Relaxed surfaces of CNZr2 (R-3m)

Miller indices refer to the conventional cell with roughly a = 3.3 Å, c = 16.1 Å. A slab's termination, or an adsorbate's site, needn't be the most stable one. Unless it was free, the lattice is the bulk crystal's, which may come from another functional.

A (10-14) slab (7 C, 7 N and 14 Zr atoms), relaxed in r2SCAN:
28
Lattice="3.288 0 0 0 6.5786 0 0 0 28.9694" pbc="T T F"
N 1.644 1.658 7.536
C 1.644 4.922 7.51
Zr 0 3.3 7.63
Zr 0 6.577 7.603
N 0 3.294 9.777
C 0 6.578 9.802
Zr 1.644 1.624 9.862
Zr 1.644 4.96 9.86
Zr 0 0.015 12.14
C 1.644 1.647 12.181
Zr 0 3.273 12.158
N 1.644 4.932 12.183
Zr 1.644 1.651 14.472
C 0 3.287 14.485
Zr 1.644 4.922 14.497
N 0 6.576 14.485
N 1.644 1.641 16.787
Zr 0 3.301 16.811
C 1.644 4.926 16.788
Zr 0 6.559 16.829
Zr 1.644 1.613 19.109
Zr 1.644 4.949 19.108
N 0 3.279 19.192
C 0 6.574 19.167
Zr 0 3.274 21.339
N 1.644 4.915 21.433
Zr 0 6.575 21.367
C 1.644 1.651 21.46
